Relaxed surfaces of KGe5P7 (P2/m)

Miller indices refer to the conventional cell with roughly a = 13.0 Å, b = 3.6 Å, c = 12.8 Å, beta = 89.7°. A slab's termination, or an adsorbate's site, needn't be the most stable one. Unless it was free, the lattice is the bulk crystal's, which may come from another functional.

A (11-2) slab (40 Ge, 8 K and 56 P atoms), relaxed in r2SCAN+rVV10 with the first 36 atoms held:
104
Lattice="13.5671 0 0 1.7222 14.2531 0 0 0 27.7101" pbc="T T F"
P 2.705 4.134 11.556
Ge 10.359 4.493 12.026
P 12.485 3.352 12.055
P 14.13 6.915 12.433
P 6.803 3.495 12.478
P 6.95 7.324 12.537
K 4.362 1.275 12.598
P 3.497 9.478 12.658
P 3.644 13.307 12.717
P 9.884 9.888 12.762
P 11.529 13.45 13.14
Ge 13.655 12.309 13.169
P 7.742 12.668 13.64
Ge 7.439 5.35 13.707
Ge 7.547 1.645 13.796
P 2.947 4.3 13.838
Ge 7.999 9.009 13.801
Ge 9.97 11.912 13.914
P 13.37 10.13 13.983
K 11.538 7.565 14.102
P 9.706 5.001 14.22
Ge 13.106 3.218 14.289
Ge 1.51 6.122 14.403
P 6.562 10.83 14.365
Ge 1.962 13.486 14.407
Ge 2.07 9.781 14.496
P 1.767 2.462 14.564
Ge 9.421 2.821 15.034
P 11.547 1.68 15.063
P 13.193 5.243 15.441
P 5.865 1.823 15.486
P 6.012 5.652 15.545
K 5.147 13.856 15.606
P 2.559 7.806 15.666
P 2.706 11.635 15.725
P 8.946 8.216 15.77
Ge 1.656 0.857 7.3
K 13.202 10.785 7.523
Ge 9.369 5.78 7.561
P 1.633 13.415 7.85
Ge 1.444 6.854 7.908
P 10.227 8.155 8.077
Ge 9.053 0.196 8.234
Ge 3.879 12.97 8.42
P 5.02 7.541 8.461
K 4.763 3.061 8.632
P 3.533 5.937 8.718
Ge 3.712 9.245 8.921
P 13.493 5.302 8.987
Ge 11.271 6.164 9.102
P 8.507 8.885 9.243
P 7.658 5.333 9.319
P 1.531 8.709 9.389
P 10.747 11.941 9.45
P 2.651 0.734 9.557
P 7.403 1.542 9.578
P 4.572 11.237 9.787
P 10.665 0.921 9.935
Ge 14.426 13.938 9.959
Ge 8.364 3.544 10.723
Ge 8.379 7.048 10.714
Ge 9.085 10.791 10.675
K 12.335 9.239 10.842
P 3.838 5.969 10.923
P 14.237 11.808 10.95
Ge 11.126 13.566 10.967
Ge 1.03 0.749 11.224
Ge 14.031 4.927 11.227
P 10.613 6.63 11.262
P 7.281 0.246 11.376
Ge 2.404 7.829 11.386
P 7.609 12.69 11.4
Ge 2.938 11.441 11.507
Ge 12.632 10.614 16.138
P 10.583 11.826 16.145
P 6.867 11.041 16.57
P 1.865 2.484 16.736
Ge 6.54 3.644 16.744
P 0.654 0.6 16.81
Ge 7.076 7.314 16.872
P 12.365 8.429 16.862
Ge 6.537 0.095 17.042
Ge 9.104 10.232 16.965
P 8.845 3.389 17.197
P 5.695 9.321 17.302
Ge 12.062 1.504 17.354
Ge 1.027 8.013 17.437
Ge 14.435 11.764 17.399
Ge 13.946 4.37 17.507
Ge 8.702 1.197 17.946
K 10.807 5.885 17.905
P 12.258 14.219 18.189
P 4.87 0.961 18.571
P 5.33 3.169 18.719
P 12.412 3.243 18.751
P 0.918 6.197 18.859
P 7.837 6.481 18.863
P 14.712 9.875 18.897
K 3.853 12.098 18.979
Ge 12.418 8.828 19.197
P 9.988 10.022 19.184
Ge 8.183 8.637 19.342
P 6.342 9.969 19.283
Ge 6.792 1.569 19.732

A (110) slab (40 Ge, 8 K and 56 P atoms), relaxed in r2SCAN+rVV10 with the first 37 atoms held:
104
Lattice="12.4589 0 0 0.167 13.566 0 0 0 29.1157" pbc="T T F"
P 4.292 6.557 12.128
P 8.17 6.664 12.099
Ge 10.379 6 12.28
Ge 5.45 12.323 12.405
Ge 11.464 11.917 12.516
Ge 3.735 4.335 12.733
P 1.407 4.451 12.702
P 1.077 10.842 12.809
P 10.293 3.734 12.897
P 9.579 10.503 12.901
K 6.313 9.128 13.276
P 2.166 0.955 13.655
P 11.549 7.413 13.743
P 3.047 7.753 13.651
P 11.052 0.238 13.85
Ge 8.724 0.354 13.818
Ge 1.162 6.339 14.036
Ge 7.176 5.932 14.147
Ge 2.247 12.255 14.272
P 8.334 11.698 14.424
P 4.456 11.591 14.453
Ge 8.782 4.038 14.663
P 4.689 3.702 14.754
K 12.459 2.814 14.997
P 7.77 1.925 15.239
Ge 3.677 1.589 15.33
P 8.17 7.602 15.54
P 4.292 7.495 15.569
Ge 10.379 6.938 15.721
Ge 5.45 13.261 15.847
Ge 11.464 12.854 15.957
P 1.407 5.389 16.143
Ge 3.735 5.273 16.175
P 10.293 4.672 16.339
P 9.579 11.44 16.343
P 1.077 11.78 16.25
K 6.313 10.065 16.717
Ge 7.569 1.601 7.726
K 0.043 0.856 7.809
P 5.089 1.904 8.052
P 7.739 12.797 8.327
P 8.157 5.721 8.538
Ge 5.607 11.543 8.632
Ge 4.238 0.018 8.909
P 1.679 3.553 8.914
P 1.175 9.983 9.145
Ge 9.986 4.645 9.175
K 6.588 8.418 9.213
P 9.765 2.351 9.264
Ge 3.92 3.437 9.351
P 4.944 5.565 9.353
Ge 11.562 10.588 9.648
P 9.738 9.317 9.879
P 2.247 0.066 10.107
P 11.542 6.115 10.134
P 3.226 6.721 10.241
Ge 8.804 12.785 10.349
P 11.175 12.787 10.345
Ge 1.285 5.18 10.447
Ge 7.289 5.017 10.565
Ge 2.298 11.313 10.689
P 4.646 10.737 10.83
P 8.422 10.606 11.069
K 12.442 1.956 11.33
Ge 8.716 2.923 11.265
P 4.75 2.744 11.422
P 7.653 0.815 11.815
Ge 3.698 0.68 11.913
P 3.013 8.726 16.898
P 11.542 8.384 17.101
Ge 8.764 1.331 17.222
P 2.246 1.905 17.184
P 11.073 1.135 17.382
Ge 1.155 7.302 17.439
Ge 7.118 6.841 17.567
P 8.254 12.652 17.621
Ge 2.274 13.178 17.812
P 4.559 12.497 17.959
Ge 8.85 5 18.146
P 4.59 4.857 18.295
P 7.701 2.971 18.612
K 12.329 3.801 18.815
P 4.139 8.503 18.793
Ge 3.669 2.751 18.894
P 8.153 8.554 19.04
Ge 10.435 7.99 19.158
Ge 5.139 0.623 19.468
Ge 11.105 0.185 19.554
P 1.348 6.502 19.607
P 9.175 12.309 19.584
P 2.905 9.921 19.928
P 1.009 12.786 19.862
P 10.08 5.794 19.991
Ge 3.724 6.433 19.966
Ge 8.748 1.857 20.323
Ge 7.77 6.564 20.277
Ge 1.049 8.699 20.251
P 11.468 9.501 20.578
P 7.573 13.551 20.599
P 2.309 3.065 20.719
Ge 2.244 0.827 20.793
K 6.021 10.485 20.796
P 10.839 1.918 21.04
P 4.227 13.21 21.279
